Relaxed point defects in ZnO (Fm-3m)

Each is one defect in a periodic cell, named by the atoms that it adds and removes. Nearby atoms may have rearranged, and its site needn't be the most stable one. Unless it was free, the lattice is the bulk crystal's, which may come from another functional.

One interstitial S atom (O36SZn36, charge +4), loosely relaxed in r2SCAN:
73
Lattice="0 -4.2675 8.5349 8.5349 0 4.2675 -4.2675 8.5349 0" pbc="T T T"
S 0.419 1.725 1.726
O 0.19 0.222 1.95
O 1.922 1.955 1.967
Zn -2.339 4.453 1.961
Zn 2.385 -0.163 2.122
O 0.07 4.44 2.107
O -2.17 6.419 2.097
Zn 0.088 6.445 2.138
Zn -0.847 2.977 3.042
O 2.127 0.024 4.198
O 4.203 2.114 4.166
O -2.054 4.211 4.189
O 2.148 4.211 4.206
Zn 4.234 4.216 4.218
O -4.212 6.447 4.156
Zn -2.092 6.418 4.229
Zn 4.281 0.046 4.28
O 6.525 0.046 4.278
Zn 6.328 2.106 4.289
O 4.309 6.337 4.292
O 0.032 6.516 4.252
Zn 2.187 6.482 4.259
Zn 0.044 -0.001 4.385
Zn 2.133 2.118 4.379
O 0.056 2.042 4.483
Zn 0.204 4.554 4.454
Zn 0.06 -2.16 6.248
O 2.149 -2.158 6.317
Zn -2.057 4.236 6.341
Zn 4.337 -2.075 6.4
Zn 2.14 0.001 6.407
O 4.226 -0.025 6.418
Zn 6.314 0.018 6.392
Zn 4.22 2.119 6.436
O 6.223 2.073 6.359
O 4.218 4.237 6.38
O 0.056 4.341 6.424
Zn 2.162 4.259 6.445
Zn 4.235 6.327 6.381
O 2.19 6.469 6.35
O 0.052 -0.106 6.502
O -2.136 2.085 6.471
Zn 0.032 2.145 6.47
O 2.169 2.119 6.465
Zn 2.367 -2.169 8.305
Zn 6.466 -2.141 8.507
O -2.067 -0.085 8.544
Zn 4.243 -0.041 8.549
O 6.488 -0.045 8.498
Zn -2.077 2.147 8.515
O 0.045 2.174 8.527
Zn 4.304 4.229 8.509
O -2.073 4.266 8.492
Zn 0.079 4.271 8.526
O 2.198 4.304 8.533
O 4.358 -2.136 8.578
O 2.136 -0.099 8.588
Zn 0.043 0.081 8.558
Zn 2.156 2.144 8.558
O 4.236 2.092 8.586
O 0.191 -2.298 8.76
Zn 6.195 1.909 8.779
Zn 4.461 -2.145 10.649
Zn 2.207 4.281 10.646
O 4.363 4.298 10.587
O 4.362 -4.236 10.659
O 6.54 -2.149 10.72
O 4.285 -0.073 10.657
Zn 6.471 -0.065 10.729
Zn 2.159 0.077 10.659
Zn 4.261 2.06 10.686
O 2.208 2.181 10.696
Zn 4.342 4.066 12.564

One interstitial S atom (O36SZn36, charge +1, atomic moments summing to 0.9 μB), loosely relaxed in r2SCAN:
73
Lattice="0 -4.2675 8.5349 8.5349 0 4.2675 -4.2675 8.5349 0" pbc="T T T"
O 1.708 2.568 1.715
Zn 1.897 -0.356 1.942
O -0.056 0.009 2.139
Zn -0.181 2.139 2.139
Zn -2.176 4.248 2.14
O -0.08 4.349 2.125
O -2.175 6.317 2.14
Zn -0.014 6.38 2.151
O 0.137 8.38 2.168
S 2.676 1.594 2.481
O 2.151 4.241 4.244
O -4.262 6.409 4.241
Zn 0.047 0.001 4.277
Zn 4.273 -0.009 4.295
O 6.407 -0.004 4.286
Zn -2.127 2.133 4.294
O 0.057 2.129 4.265
Zn 6.389 2.123 4.275
Zn 4.261 4.228 4.283
O -2.132 4.259 4.277
Zn -0.004 4.264 4.256
Zn -2.122 6.375 4.28
O 0.021 6.372 4.288
Zn 2.133 6.42 4.271
O 4.278 6.409 4.271
O 2.154 -0.104 4.47
O 4.364 2.121 4.483
Zn 2.121 2.174 4.565
O 2.115 -2.193 6.371
Zn 0.004 -2.115 6.355
O -0.004 0.034 6.41
Zn 2.145 0.004 6.448
O 4.303 -0.031 6.44
Zn 6.374 -0.008 6.408
O -2.13 2.146 6.382
Zn -2.127 4.249 6.376
O 0.003 4.26 6.398
Zn 2.109 4.302 6.44
O 4.246 4.277 6.422
Zn 4.198 6.336 6.383
Zn -0.001 6.392 6.375
O 2.131 6.391 6.38
Zn 4.295 2.133 6.486
O 6.399 2.143 6.472
Zn -0.012 2.155 6.451
O 2.118 2.196 6.485
Zn 2.092 -2.114 8.325
O -0.09 -2.128 8.451
O 4.243 -2.135 8.483
Zn 6.456 -2.121 8.461
Zn -0.005 -0.002 8.547
O 2.132 0.088 8.458
Zn 4.257 0.051 8.506
Zn -2.144 2.06 8.48
O -0.045 2.151 8.544
O 4.271 2.153 8.544
O -2.162 4.267 8.491
O 2.126 4.3 8.541
Zn 4.273 4.273 8.54
O 6.406 -0.009 8.56
Zn 2.115 2.186 8.555
Zn -0.009 4.274 8.564
Zn 4.61 -1.906 10.467
O 6.471 -2.137 10.635
O 4.254 4.263 10.648
O 4.269 0.05 10.657
Zn 6.481 0.056 10.664
Zn 2.129 0.193 10.675
O 2.171 2.158 10.674
Zn 4.289 2.163 10.669
Zn 2.164 4.262 10.671
Zn 8.485 -4.239 12.748
O 6.373 -0.014 12.772

One interstitial S atom (O36SZn36, charge +3, atomic moments summing to 0.9 μB), loosely relaxed in r2SCAN:
73
Lattice="0 -4.2675 8.5349 8.5349 0 4.2675 -4.2675 8.5349 0" pbc="T T T"
S 0.813 1.531 1.82
O 2.219 2.343 1.931
O -0.15 -0.116 2.003
Zn -2.31 4.375 2.038
Zn 2.34 -0.227 2.101
O 0.074 4.403 2.076
O -2.14 6.361 2.119
Zn 0.068 6.425 2.132
Zn -0.66 2.787 2.844
O 6.441 0.036 4.222
O 2.098 0.053 4.158
O 4.201 2.144 4.207
O -2.031 4.175 4.186
O 2.091 4.249 4.245
Zn 4.231 4.232 4.229
O -4.226 6.397 4.199
Zn -2.117 6.4 4.234
O -0.006 6.487 4.238
Zn 0.008 -0.006 4.298
Zn 4.274 0.046 4.263
Zn 6.33 2.112 4.279
O 4.289 6.313 4.25
Zn 2.15 6.437 4.266
Zn 2.121 2.161 4.38
Zn 0.075 4.474 4.439
O 0.024 2.059 4.517
Zn 0.044 -2.151 6.261
O 2.154 -2.143 6.31
O 6.257 2.108 6.329
Zn 4.336 -2.072 6.373
Zn 2.14 0.031 6.376
O 4.255 0.005 6.382
Zn 6.349 0.019 6.387
O 2.157 2.143 6.444
Zn 4.226 2.137 6.422
Zn -2.083 4.246 6.404
O 0.012 4.328 6.443
Zn 2.14 4.28 6.433
O 4.218 4.261 6.386
O 2.132 6.406 6.359
Zn 4.225 6.36 6.372
O 0.048 -0.114 6.491
O -2.135 2.105 6.481
Zn 0.013 2.141 6.497
Zn 2.401 -2.082 8.275
O 4.377 -2.112 8.543
Zn 6.453 -2.128 8.506
O 2.168 -0.002 8.5
Zn 4.29 0.006 8.54
O 6.445 0.002 8.544
Zn -2.097 2.111 8.521
Zn 2.157 2.149 8.54
O 0.041 2.158 8.543
O -2.059 4.231 8.545
Zn 4.292 4.249 8.524
Zn 0.06 4.278 8.531
O -2.051 -0.081 8.555
Zn 0.055 0.053 8.554
O 4.26 2.139 8.572
O 2.18 4.294 8.552
Zn 6.262 2.044 8.755
O 0.369 -2.388 8.881
Zn 2.178 4.287 10.648
O 4.362 4.31 10.645
O 4.317 -4.226 10.661
Zn 4.398 -2.123 10.653
O 6.515 -2.141 10.73
O 4.304 -0.029 10.664
Zn 6.45 -0.041 10.712
Zn 2.166 0.125 10.652
Zn 4.27 2.089 10.683
O 2.184 2.179 10.686
Zn 4.267 4.069 12.655

One interstitial P atom (O36PZn36, charge -1), loosely relaxed in r2SCAN:
73
Lattice="0 -4.2675 8.5349 8.5349 0 4.2675 -4.2675 8.5349 0" pbc="T T T"
O 1.627 2.648 1.623
Zn 1.982 -0.293 2.007
O -0.105 -0.004 2.145
Zn -2.186 4.254 2.119
O -0.137 4.393 2.147
O -2.213 6.344 2.123
Zn -0.168 2.126 2.171
Zn -0.003 6.372 2.151
P 2.563 1.689 2.579
Zn 4.224 0.044 4.223
Zn 0.086 0.011 4.263
O 6.432 -0.045 4.288
Zn 6.439 2.119 4.269
O -0.071 2.161 4.313
Zn 4.268 4.182 4.258
O -2.159 4.286 4.284
Zn -0.026 4.286 4.264
O 2.144 4.367 4.274
Zn -2.124 6.342 4.281
O 0.023 6.369 4.312
Zn 2.134 6.441 4.269
O 4.286 6.397 4.276
O 2.155 -0.235 4.502
O 4.511 2.115 4.502
Zn 2.016 2.275 4.558
Zn 0.016 -2.117 6.348
O 2.11 -2.226 6.42
O -0.016 0.034 6.397
Zn 2.152 0.002 6.429
O 4.313 -0.022 6.431
Zn 6.362 0 6.402
O -2.148 2.144 6.387
Zn -2.122 4.236 6.381
O 0.005 4.251 6.403
Zn 2.11 4.328 6.443
O 4.257 4.283 6.408
Zn -0.001 6.4 6.363
O 2.138 6.395 6.406
Zn 4.205 6.359 6.379
Zn -0.036 2.148 6.461
Zn 4.282 2.124 6.46
O 2.123 2.214 6.457
O 6.424 2.158 6.491
Zn 2.146 -2.166 8.363
O -0.12 -2.148 8.399
O 4.272 -2.147 8.438
O 2.145 0.137 8.406
Zn 6.44 -2.111 8.476
O -2.132 0.017 8.501
Zn 4.262 0.022 8.517
O 6.403 -0.007 8.55
Zn -2.147 2.071 8.498
O -0.035 2.139 8.517
Zn 2.117 2.187 8.547
O 4.285 2.157 8.514
O -2.163 4.222 8.458
O 2.138 4.28 8.519
Zn 4.262 4.271 8.531
O 4.251 6.396 8.521
Zn 0.025 -0.021 8.557
Zn 6.382 2.12 8.564
Zn -0.014 4.27 8.62
Zn 4.564 -2.022 10.538
O 6.461 -2.122 10.589
O 4.312 0.069 10.641
O 2.223 2.113 10.643
O 4.246 4.249 10.642
Zn 6.462 0.034 10.653
Zn 2.17 0.172 10.685
Zn 4.298 2.149 10.682
O 0.235 4.033 10.689
Zn 2.193 4.252 10.677
Zn 4.247 4.27 12.775

One interstitial P atom (O36PZn36, charge +1), loosely relaxed in r2SCAN:
73
Lattice="0 -4.2675 8.5349 8.5349 0 4.2675 -4.2675 8.5349 0" pbc="T T T"
O -2.092 4.246 0.038
Zn -0.517 2.643 1.601
Zn 0.065 6.417 2.146
Zn 2.393 -0.235 2.179
O 2.3 2.438 2.217
Zn -2.27 4.366 2.182
O -0.012 4.415 2.161
Zn 2.135 4.37 2.173
O -2.163 6.372 2.162
O -0.309 -0.162 2.271
P 0.846 1.256 2.42
O 0.354 1.791 3.967
Zn 6.301 2.102 4.098
Zn 0.04 4.312 4.239
Zn 4.293 -0.025 4.331
O 6.414 0.028 4.254
O 4.294 2.142 4.301
O -2.06 4.197 4.256
O 2.132 4.289 4.329
Zn 4.257 4.292 4.268
Zn -2.086 6.371 4.319
O 0.043 6.407 4.276
Zn 2.149 6.42 4.315
O 4.288 6.422 4.287
Zn -0.034 -0.181 4.416
Zn 2.298 2.155 4.42
O 2.259 -0.118 4.484
Zn 0.007 -2.193 6.327
O 0.005 4.183 6.323
O 2.166 -2.203 6.415
Zn 4.249 -2.14 6.404
Zn 6.295 0.033 6.442
O -0.015 0.086 6.395
O -2.067 2.135 6.355
Zn 0.02 2.149 6.447
Zn 4.23 2.142 6.449
Zn -2.125 4.246 6.392
Zn 2.109 4.29 6.421
O 4.227 4.302 6.418
O 2.065 6.369 6.435
Zn 4.219 6.388 6.418
Zn 2.165 -0.038 6.459
O 4.292 0.008 6.478
O 2.124 2.152 6.451
O 6.248 2.186 6.466
O -0.056 -2.112 8.256
Zn 0.031 0.133 8.417
O 4.213 -2.154 8.525
Zn 2.095 -2.131 8.532
Zn 6.348 -2.136 8.514
O 2.095 0.01 8.516
Zn -2.147 2.14 8.522
Zn 6.358 2.097 8.535
Zn 4.248 4.227 8.549
O -2.147 4.257 8.484
Zn 0 4.288 8.501
O 2.108 4.266 8.54
Zn 4.246 -0.007 8.59
O 6.373 0.012 8.607
O 4.239 2.136 8.557
O -0.022 2.185 8.563
Zn 2.151 2.155 8.561
O 4.285 6.327 8.58
Zn 4.27 -2.114 10.643
O 6.342 -2.135 10.597
O 4.264 4.211 10.642
Zn 6.393 0.011 10.679
O 4.322 0.068 10.71
O 2.155 2.135 10.686
Zn 4.289 2.138 10.681
O 0.064 4.26 10.685
Zn 2.159 4.253 10.654
Zn 8.531 -4.253 12.783

One interstitial P atom (O36PZn36, charge +3), relaxed in r2SCAN:
73
Lattice="0 -4.2675 8.5349 8.5349 0 4.2675 -4.2675 8.5349 0" pbc="T T T"
O -2.048 4.182 0.082
Zn -0.781 2.918 1.35
Zn 2.35 -0.186 2.149
Zn 0.072 6.464 2.149
Zn 2.142 4.346 2.168
O 0.071 4.498 2.171
O -2.197 6.39 2.155
O 0.182 0.133 2.329
O 2.007 1.931 2.317
Zn -2.362 4.412 2.271
P 0.453 1.685 2.58
Zn 6.253 1.994 4.039
O 0.203 1.949 4.134
O 4.277 2.109 4.203
Zn 0.026 4.351 4.234
O 2.182 -0.051 4.313
Zn 4.285 -0.036 4.321
O 6.486 0.009 4.335
O -2.066 4.182 4.257
O 2.138 4.221 4.27
Zn 4.278 4.249 4.274
Zn -2.078 6.383 4.302
O 0.053 6.436 4.297
Zn 2.164 6.411 4.286
O 4.31 6.404 4.318
Zn 0.016 -0.218 4.443
Zn 2.317 2.114 4.483
Zn 0.015 -2.206 6.333
O 0.014 4.234 6.335
O 2.164 -2.185 6.365
Zn 2.17 -0.057 6.413
O 4.233 -0.03 6.449
Zn 6.319 0.034 6.426
O 0.021 0.06 6.404
O -2.083 2.09 6.395
Zn 0.007 2.175 6.446
Zn -2.115 4.236 6.389
O 4.18 4.246 6.396
Zn 2.102 4.287 6.411
Zn 0.002 6.4 6.401
Zn 4.225 6.352 6.406
O 2.166 6.465 6.414
O 2.117 2.097 6.479
Zn 4.204 2.115 6.471
O 6.17 2.098 6.466
O 0.032 -2.202 8.3
Zn 2.101 -2.161 8.448
Zn 0.138 0.227 8.38
Zn 6.381 -2.145 8.502
O 6.445 -0.002 8.534
Zn -2.125 2.121 8.547
Zn 6.32 2.098 8.539
Zn -4.232 4.26 8.455
Zn 0.01 4.297 8.512
O 2.117 4.283 8.517
O 4.301 6.32 8.515
O 4.204 -2.149 8.563
O 2.122 -0.07 8.617
Zn 4.255 -0.021 8.562
O 4.228 2.095 8.596
O -0.004 2.219 8.552
Zn 2.163 2.165 8.581
Zn 4.234 4.217 8.565
O -2.133 4.264 8.577
Zn 4.314 -2.145 10.624
O 6.418 -2.132 10.58
Zn 2.182 4.236 10.635
O 4.304 4.204 10.63
O 4.347 -4.251 10.7
O 4.262 -0.055 10.708
Zn 6.415 -0.011 10.675
Zn 4.297 2.103 10.697
O 2.197 2.171 10.705

One interstitial P atom (O36PZn36, charge +5), loosely relaxed in r2SCAN:
73
Lattice="0 -4.2675 8.5349 8.5349 0 4.2675 -4.2675 8.5349 0" pbc="T T T"
O -2.086 4.217 0.044
Zn -1.752 8.169 1.732
Zn -0.362 2.49 1.765
Zn -2.229 4.304 2.148
O 0.042 4.326 2.183
Zn 2.139 4.358 2.16
O -2.196 6.348 2.169
Zn 0.098 6.383 2.152
O 0.182 0.185 2.325
O 1.97 1.959 2.313
P 1.09 1.064 3.219
O 1.979 0.167 4.101
O 0.197 1.964 4.105
O 4.318 2.095 4.212
Zn 6.362 2.113 4.165
O -2.088 4.17 4.223
Zn -2.143 6.32 4.24
O -0.05 6.509 4.235
Zn 4.339 0.022 4.256
O 6.496 0.041 4.317
Zn -0.005 4.385 4.253
O 2.093 4.388 4.252
Zn 4.337 4.363 4.266
Zn 2.156 6.48 4.275
O 4.33 6.455 4.312
Zn -0.398 -0.385 4.616
Zn 2.502 2.544 4.663
O 2.103 -2.086 6.289
Zn 4.216 -2.085 6.349
O -2.088 2.072 6.347
Zn -2.122 4.24 6.319
O 4.2 4.199 6.349
O 0.009 4.258 6.311
Zn 0.019 -2.231 6.412
O 4.157 0.024 6.352
Zn 6.278 0.012 6.395
O 0.03 0.055 6.443
O 6.339 2.08 6.449
Zn 4.247 6.343 6.398
O 2.147 6.489 6.408
Zn 2.106 0.006 6.473
Zn 0.002 2.149 6.45
O 2.062 2.098 6.486
Zn 4.285 2.108 6.499
Zn 2.106 4.395 6.454
Zn 2.12 -2.132 8.41
Zn -2.131 2.065 8.436
O -2.15 4.31 8.419
Zn 0.052 4.29 8.409
O 0.049 -2.183 8.466
Zn 6.275 -2.185 8.51
O 4.181 -2.144 8.539
O 6.286 0.014 8.491
Zn 0.018 0.094 8.489
Zn 6.305 2.108 8.542
Zn 4.241 4.227 8.525
O 2.115 4.287 8.513
O 4.298 6.316 8.46
O 2.088 -0.053 8.629
Zn 4.186 -0.015 8.557
O 4.211 2.101 8.563
O -0.049 2.197 8.597
Zn 2.129 2.158 8.57
Zn 4.319 -2.138 10.648
O 6.462 -2.09 10.602
O 4.295 4.237 10.61
Zn 2.171 4.272 10.639
O 4.348 -4.198 10.695
O 4.214 -0.049 10.728
Zn 6.307 -0.005 10.728
Zn 4.257 2.14 10.657
O 2.162 2.188 10.692
Zn 4.292 4.258 12.704

One interstitial P atom (O36PZn36, atomic moments summing to 0.8 μB), loosely relaxed in r2SCAN:
73
Lattice="0 -4.2675 8.5349 8.5349 0 4.2675 -4.2675 8.5349 0" pbc="T T T"
O 1.669 2.559 1.668
Zn 2.109 -0.278 2.139
Zn -2.187 4.241 2.113
O -0.102 4.35 2.142
O -2.2 6.321 2.116
Zn -0.004 6.34 2.145
O 0.12 8.29 2.148
O 0.014 0.02 2.155
Zn -0.178 2.127 2.15
P 2.685 1.818 2.673
Zn 4.258 4.198 4.246
Zn 0.045 -0.011 4.261
Zn 4.254 0.011 4.254
O 6.431 -0.035 4.283
Zn 6.42 2.118 4.252
O -0.088 2.154 4.306
O -2.158 4.267 4.28
Zn -0.041 4.293 4.267
O 2.136 4.357 4.263
Zn -2.131 6.308 4.286
O 0.029 6.366 4.308
Zn 2.144 6.435 4.266
O 4.283 6.406 4.274
O 2.136 -0.254 4.394
O 4.466 2.098 4.459
Zn 1.903 2.298 4.613
O 2.115 -2.216 6.408
Zn 0.015 -2.135 6.355
O -0.003 0.024 6.377
Zn 2.141 -0.011 6.391
O 4.28 -0.021 6.406
Zn 6.382 0.002 6.397
Zn 4.27 2.135 6.436
O -2.149 2.16 6.409
Zn -2.133 4.239 6.413
O 0.007 4.247 6.411
Zn 2.12 4.337 6.446
O 4.24 4.273 6.397
Zn 0.01 6.399 6.356
O 2.157 6.421 6.396
Zn 4.241 6.369 6.371
Zn -0.062 2.14 6.481
O 6.403 2.132 6.468
O 2.117 2.178 6.484
O -0.107 -2.137 8.429
Zn 2.144 -2.148 8.358
O 4.279 -2.135 8.423
O 2.136 0.099 8.429
Zn 0.004 -4.254 8.535
Zn 6.463 -2.114 8.456
Zn 0.005 -0.027 8.536
O 6.399 -0.005 8.54
Zn 4.249 0.052 8.484
Zn -2.154 2.087 8.531
O -0.035 2.115 8.523
Zn 2.11 2.177 8.545
O 4.273 2.162 8.511
O 2.12 4.284 8.535
Zn 4.254 4.267 8.536
O 4.25 6.377 8.515
Zn 6.365 2.133 8.562
O -2.132 4.261 8.576
Zn -0.008 4.257 8.59
Zn 4.619 -1.964 10.416
O 6.486 -2.141 10.601
O 4.3 0.089 10.626
Zn 2.131 0.189 10.634
O 2.2 2.145 10.645
Zn 6.462 0.056 10.656
Zn 4.288 2.166 10.683
Zn 2.152 4.252 10.68
O 4.262 4.255 10.664
O 6.388 0.005 12.76

One interstitial P atom (O36PZn36, charge +2, atomic moments summing to 0.8 μB), loosely relaxed in r2SCAN:
73
Lattice="0 -4.2675 8.5349 8.5349 0 4.2675 -4.2675 8.5349 0" pbc="T T T"
O -2.072 4.22 0.046
Zn -0.609 2.727 1.5
Zn 0.066 6.431 2.146
Zn 2.372 -0.211 2.167
Zn 2.132 4.342 2.169
Zn -2.295 4.38 2.201
O 0.018 4.432 2.172
O -2.168 6.38 2.153
O -0.174 -0.104 2.324
O 2.241 2.303 2.304
P 0.754 1.393 2.485
O 0.33 1.83 4.002
Zn 6.289 2.081 4.068
Zn 0.031 4.328 4.246
O 2.23 -0.086 4.332
Zn 4.302 -0.026 4.319
O 6.448 0.029 4.286
O 4.305 2.136 4.289
O -2.06 4.191 4.252
O 2.127 4.282 4.324
Zn 4.268 4.285 4.276
Zn -2.085 6.367 4.305
O 0.046 6.419 4.281
Zn 2.153 6.415 4.303
O 4.298 6.414 4.3
Zn -0.045 -0.207 4.434
Zn 2.325 2.178 4.471
Zn 0.004 -2.202 6.31
O -0.004 4.203 6.343
O 2.169 -2.184 6.381
Zn 4.263 -2.134 6.401
Zn 2.162 -0.037 6.405
O 4.26 -0.004 6.449
Zn 6.322 0.027 6.437
O 0.012 0.085 6.386
O -2.075 2.125 6.376
Zn -2.121 4.243 6.394
Zn 2.107 4.296 6.427
O 4.215 4.277 6.41
O 2.101 6.41 6.431
Zn 4.222 6.372 6.417
O 2.115 2.121 6.464
Zn 4.231 2.13 6.457
O 6.233 2.144 6.48
Zn 0.013 2.162 6.461
O -0.019 -2.138 8.25
Zn 0.052 0.159 8.398
Zn 2.1 -2.136 8.471
O 4.205 -2.149 8.539
Zn 6.352 -2.143 8.512
Zn -2.142 2.133 8.534
Zn 6.338 2.103 8.543
Zn 0.004 4.295 8.515
O 2.111 4.266 8.531
O 2.097 -0.027 8.554
Zn 4.242 -0.013 8.567
O 6.378 0.011 8.587
Zn 2.148 2.148 8.571
O 4.229 2.119 8.569
O -0.025 2.197 8.565
Zn 4.244 4.22 8.55
O -2.163 4.284 8.584
O 4.29 6.311 8.557
Zn 4.287 -2.126 10.642
O 6.37 -2.135 10.584
Zn 2.168 4.246 10.648
O 4.292 4.203 10.642
O 4.336 -4.257 10.687
O 4.283 0.016 10.713
Zn 6.384 0.007 10.679
O 2.163 2.148 10.694
Zn 4.28 2.12 10.686
Zn 4.271 4.269 12.753

One interstitial P atom (O36PZn36, charge +4, atomic moments summing to 0.9 μB), loosely relaxed in r2SCAN:
73
Lattice="0 -4.2675 8.5349 8.5349 0 4.2675 -4.2675 8.5349 0" pbc="T T T"
O -2.024 4.156 0.108
Zn -0.834 2.965 1.297
Zn 2.356 -0.178 2.129
O 0.09 4.419 2.198
O -2.187 6.4 2.157
Zn 0.067 6.434 2.154
O 0.122 0.209 2.264
O 1.926 2.001 2.255
Zn -2.375 4.436 2.324
P 0.428 1.705 2.559
Zn 6.232 1.939 4.024
O 0.131 2.013 4.056
O 4.269 2.106 4.217
O 2.123 0.009 4.257
Zn 4.264 -0.038 4.301
O 6.485 -0.019 4.327
O -2.074 4.183 4.283
O 2.136 4.213 4.277
Zn 4.286 4.241 4.282
Zn 0.023 4.361 4.262
Zn -2.099 6.404 4.302
O 0.022 6.44 4.275
Zn 2.161 6.399 4.283
O 4.319 6.388 4.327
Zn -0.003 -0.224 4.442
Zn 2.31 2.136 4.489
O 0.006 4.24 6.35
Zn 0.023 -2.202 6.366
O 2.146 -2.156 6.359
Zn 2.171 -0.036 6.396
O 4.227 -0.016 6.422
Zn 6.307 0 6.423
O 0.023 0.054 6.4
O -2.073 2.08 6.412
Zn -2.116 4.239 6.401
O 4.191 4.206 6.398
Zn 2.104 4.281 6.413
Zn 4.213 6.319 6.4
Zn 0.002 6.399 6.399
O 2.16 6.448 6.405
O 2.088 2.096 6.475
Zn 4.235 2.11 6.466
O 6.248 2.063 6.489
Zn 0 2.187 6.479
O 0.068 -2.226 8.379
Zn 2.134 -2.159 8.438
Zn 0.192 0.241 8.364
Zn 6.386 -2.149 8.503
O 6.455 -0.011 8.535
Zn -4.229 4.233 8.452
Zn 0.014 4.296 8.518
O 2.123 4.278 8.521
O 4.302 6.325 8.488
O 4.222 -2.141 8.557
O 2.151 -0.063 8.616
Zn 4.268 -0.02 8.559
Zn -2.118 2.113 8.558
O 4.242 2.092 8.587
Zn 6.32 2.095 8.568
O -0.001 2.21 8.594
Zn 2.18 2.167 8.577
Zn 4.233 4.221 8.578
O -2.125 4.265 8.588
Zn 4.348 -2.138 10.613
O 6.463 -2.135 10.591
Zn 2.181 4.219 10.631
O 4.309 4.211 10.64
O 4.343 -4.22 10.703
O 4.278 -0.068 10.72
Zn 6.425 -0.018 10.687
Zn 2.168 0.079 10.705
Zn 4.304 2.096 10.704
O 2.188 2.158 10.706

One interstitial C atom (CO36Zn36, charge +2), loosely relaxed in r2SCAN:
73
Lattice="0 -4.2675 8.5349 8.5349 0 4.2675 -4.2675 8.5349 0" pbc="T T T"
Zn 0.031 2.116 1.967
Zn 2.124 0.023 2.136
Zn 2.12 4.239 2.135
Zn -2.095 4.297 2.089
Zn 0.018 6.403 2.142
O 0.017 0.061 2.182
O 2.098 2.142 2.156
O 0.004 4.178 2.191
O -2.11 6.41 2.159
Zn 4.29 -0.017 4.226
O 6.442 -0.021 4.239
O 2.087 0.088 4.224
Zn 2.278 2.124 4.219
O 4.334 2.133 4.191
Zn 6.433 2.091 4.204
O -2.111 4.237 4.216
Zn -2.124 6.443 4.239
O 0.002 6.425 4.244
Zn -0.035 -0.082 4.303
O 2.06 4.168 4.27
Zn 4.314 4.262 4.251
Zn -0.021 4.356 4.274
Zn 2.137 6.385 4.258
O 4.275 6.379 4.287
O -0.713 1.932 5.041
C -1.644 1.539 5.925
Zn 6.437 -0.054 6.299
O 4.259 0.029 6.334
O 2.246 2.13 6.329
Zn 4.273 2.119 6.275
O 6.463 2.137 6.265
Zn -2.081 4.435 6.349
O 2.159 6.349 6.339
Zn 0.037 -2.172 6.37
O 2.224 -2.139 6.351
Zn 4.324 -2.105 6.392
O 0.191 -0.162 6.403
Zn 2.188 -0.022 6.375
O 4.314 4.217 6.372
O 0.05 4.289 6.391
Zn 2.225 4.3 6.371
Zn 4.283 6.409 6.399
O -2.239 2.485 6.56
Zn 0.395 2.319 6.674
Zn 6.173 2.156 8.144
O 6.353 -0.103 8.302
O 0.034 -2.165 8.477
Zn 6.404 -2.166 8.475
Zn 2.148 -2.111 8.503
O 4.25 -2.134 8.528
O -2.089 0.012 8.53
Zn 0.023 -0.025 8.453
Zn 4.294 -0.024 8.521
Zn -4.234 4.246 8.495
O 2.12 4.207 8.5
Zn 4.273 4.272 8.523
O 4.285 6.355 8.485
O 2.166 0.026 8.559
O -0.014 2.102 8.563
Zn 2.216 2.105 8.611
O 4.277 2.124 8.584
O -2.126 4.285 8.566
Zn -0.018 4.315 8.567
Zn -2.135 2.147 8.662
Zn 4.249 -2.155 10.625
O 6.4 -2.179 10.612
Zn 2.132 4.259 10.643
O 4.251 4.271 10.64
Zn 6.358 -0.254 10.69
O 4.245 0.004 10.687
O 2.111 2.112 10.698
Zn 4.169 2.125 10.703
O 0.011 4.267 10.661

One interstitial C atom (CO36Zn36, charge +4), loosely relaxed in r2SCAN:
73
Lattice="0 -4.2675 8.5349 8.5349 0 4.2675 -4.2675 8.5349 0" pbc="T T T"
O -2.115 4.289 0.034
O 0.007 0.019 2.041
Zn -0.019 2.123 2.023
Zn 2.178 0.005 2.051
O 2.05 2.117 2.148
Zn -2.121 4.313 2.111
O -0.029 4.199 2.226
Zn 2.068 4.25 2.161
O -2.149 6.436 2.175
Zn 0.003 6.418 2.167
Zn 0.271 -0.246 3.977
Zn 4.303 -0.003 4.248
O 6.433 -0.026 4.223
O 4.312 2.15 4.23
O 4.32 6.334 4.212
O 2.198 0.044 4.29
Zn 2.18 2.121 4.265
Zn 6.41 2.066 4.277
O 2.078 4.208 4.332
Zn 4.208 4.246 4.319
O -2.095 4.304 4.303
Zn -0.001 4.351 4.3
Zn -2.066 6.391 4.276
O 0.028 6.446 4.297
Zn 2.133 6.403 4.264
O -0.229 1.863 4.532
C -1.042 1.042 5.36
O -0.231 0.232 6.174
O -1.863 1.873 6.168
Zn 6.437 0.002 6.321
Zn 4.289 6.348 6.34
Zn -0.011 -2.195 6.368
Zn 4.299 -2.069 6.417
O 2.084 -2.028 6.378
Zn 2.193 0.029 6.387
O 2.171 2.11 6.38
Zn 4.248 2.119 6.353
O 6.437 2.098 6.362
O 4.303 4.232 6.436
Zn 2.187 4.327 6.422
Zn -2.122 4.374 6.382
O -0.018 4.36 6.409
O 4.366 0.028 6.469
O 2.201 6.456 6.456
Zn 0.248 2.423 6.674
Zn 6.166 2.368 8.297
O -0.024 -2.085 8.427
O -2.119 4.248 8.45
Zn 6.401 -2.18 8.544
Zn 2.092 -2.092 8.491
O 2.028 0.021 8.483
Zn 4.161 0.018 8.543
O 2.099 4.223 8.517
Zn 4.22 4.286 8.547
O 4.285 -2.051 8.551
Zn -0.032 0.013 8.587
Zn -2.123 2.132 8.578
O -0.045 2.109 8.599
Zn 2.144 2.123 8.6
O 4.23 2.097 8.566
Zn -0.006 4.348 8.579
O 4.248 6.364 8.555
O 6.667 0.229 8.809
O 4.25 -4.25 10.65
O 6.427 -2.199 10.622
O 4.176 -0.007 10.646
O 4.336 4.168 10.637
Zn 4.185 -2.179 10.661
O 2.09 2.1 10.693
Zn 4.185 2.099 10.663
Zn 2.115 4.231 10.669
Zn 6.111 -0.273 10.914
Zn 4.284 4.236 12.736
